Relaxed structures: P4/mmm TaRu(101) on P-43m Cu3TaS4(110)

3 cells of TaRu(101) on 1 of Cu3TaS4(110), with [1-1-1] along [001]; the film is strained by +3.4% and −2.1% in the plane and −0.9% along its normal. The learned potential PET-MAD placed the film on the substrate, for up to three pairs of terminations. DFT then relaxed up to 6 Å on each side of the interface, with the rest of the substrate held and the rest of the film rigid, and the same atoms of each slab alone.

The interface (15 Cu, 18 Ru, 20 S and 23 Ta atoms), relaxed in r2SCAN+rVV10:
76
Lattice="5.4481 0 0 0 7.7047 0 0 0 44.8" pbc="T T F"
S 4.171 4.212 6.854
Cu 2.97 6 7.305
S 1.366 2.035 8.713
Ta 2.741 3.852 8.669
Cu 0.016 3.923 8.768
S 1.402 5.798 8.855
Cu 2.653 1.918 10.63
S 4.036 3.804 10.585
Cu 2.778 5.724 10.706
S 4.054 7.703 10.704
Cu 0 0 12.584
Ta 2.724 0 12.584
S 1.391 1.885 12.584
S 1.391 5.819 12.584
S 4.057 0 14.47
Cu 2.724 1.926 14.51
Cu 2.724 5.779 14.51
S 4.057 3.852 14.551
S 1.391 1.967 16.436
Cu 0 3.852 16.436
Ta 2.724 3.852 16.436
S 1.391 5.738 16.436
S 4.057 3.852 18.322
S 4.057 0 18.403
Cu 2.724 1.926 18.363
Cu 2.724 5.779 18.363
Cu 0 0 20.289
Ta 2.724 0 20.289
S 1.391 1.885 20.289
S 1.391 5.819 20.289
Cu 2.817 2.019 22.145
Cu 2.771 5.667 22.133
S 4.069 0.001 22.153
S 4.059 3.832 22.479
S 0.951 5.561 23.861
S 1.461 1.964 24.009
Cu 5.29 3.443 24.46
Ta 2.719 4.01 24.504
Cu 1.44 7.588 24.757
S 3.656 6.28 25.074
Ta 0.056 5.355 26.378
Ta 1.553 2.554 26.574
Ta 3.545 0.227 26.825
Ru 4.256 2.776 26.836
Ru 2.577 5.268 26.974
Ru 0.82 0.079 27.147
Ta 5.348 1.485 29.043
Ru 0.799 4.004 28.976
Ta 3.556 4.03 28.976
Ru 4.402 6.58 29.05
Ru 2.631 1.472 29.051
Ta 1.699 6.548 29.111
Ru 0.817 0.185 31.173
Ru 4.449 2.754 31.159
Ru 2.651 5.288 31.181
Ta 3.579 0.196 31.371
Ta 1.756 2.778 31.353
Ta 5.382 5.312 31.372
Ta 0.336 1.729 33.577
Ru 3.06 1.729 33.577
Ru 1.244 4.297 33.577
Ta 3.968 4.297 33.577
Ta 2.152 6.865 33.577
Ru 4.876 6.865 33.577
Ru 1.282 0.472 35.813
Ta 4.001 0.464 35.842
Ta 2.185 3.033 35.842
Ru 4.914 3.04 35.813
Ta 0.369 5.601 35.842
Ru 3.098 5.608 35.813
Ru 3.1 1.757 37.873
Ru 1.284 4.325 37.873
Ru 4.916 6.894 37.873
Ta 0.374 1.742 38.083
Ta 4.006 4.31 38.083
Ta 2.19 6.878 38.083

The strained slab of P4/mmm TaRu(101) alone (18 Ru and 18 Ta atoms), relaxed in r2SCAN+rVV10:
36
Lattice="5.4481 0 0 0 7.7047 0 0 0 25.6" pbc="T T F"
Ta 1.342 2.318 7.06
Ta 4.974 4.886 7.06
Ta 3.158 7.455 7.06
Ru 4.067 2.323 7.321
Ru 2.251 4.891 7.321
Ru 0.435 7.46 7.321
Ru 2.243 1.033 9.344
Ta 4.967 1.029 9.348
Ru 0.426 3.602 9.344
Ta 3.151 3.597 9.348
Ta 1.335 6.165 9.348
Ru 4.059 6.17 9.344
Ru 4.079 2.325 11.481
Ru 2.263 4.894 11.481
Ru 0.447 7.462 11.481
Ta 1.376 2.343 11.71
Ta 5.008 4.911 11.71
Ta 3.192 7.48 11.71
Ru 2.691 1.337 13.907
Ta 5.415 1.337 13.907
Ru 0.875 3.905 13.907
Ta 3.599 3.905 13.907
Ta 1.783 6.473 13.907
Ru 4.507 6.473 13.907
Ru 0.913 0.08 16.144
Ru 4.545 2.648 16.144
Ru 2.729 5.216 16.144
Ta 3.632 0.073 16.172
Ta 1.816 2.641 16.172
Ta 0 5.209 16.172
Ru 2.731 1.365 18.203
Ru 0.915 3.933 18.203
Ru 4.547 6.502 18.203
Ta 0.004 1.35 18.414
Ta 3.636 3.918 18.414
Ta 1.82 6.486 18.414
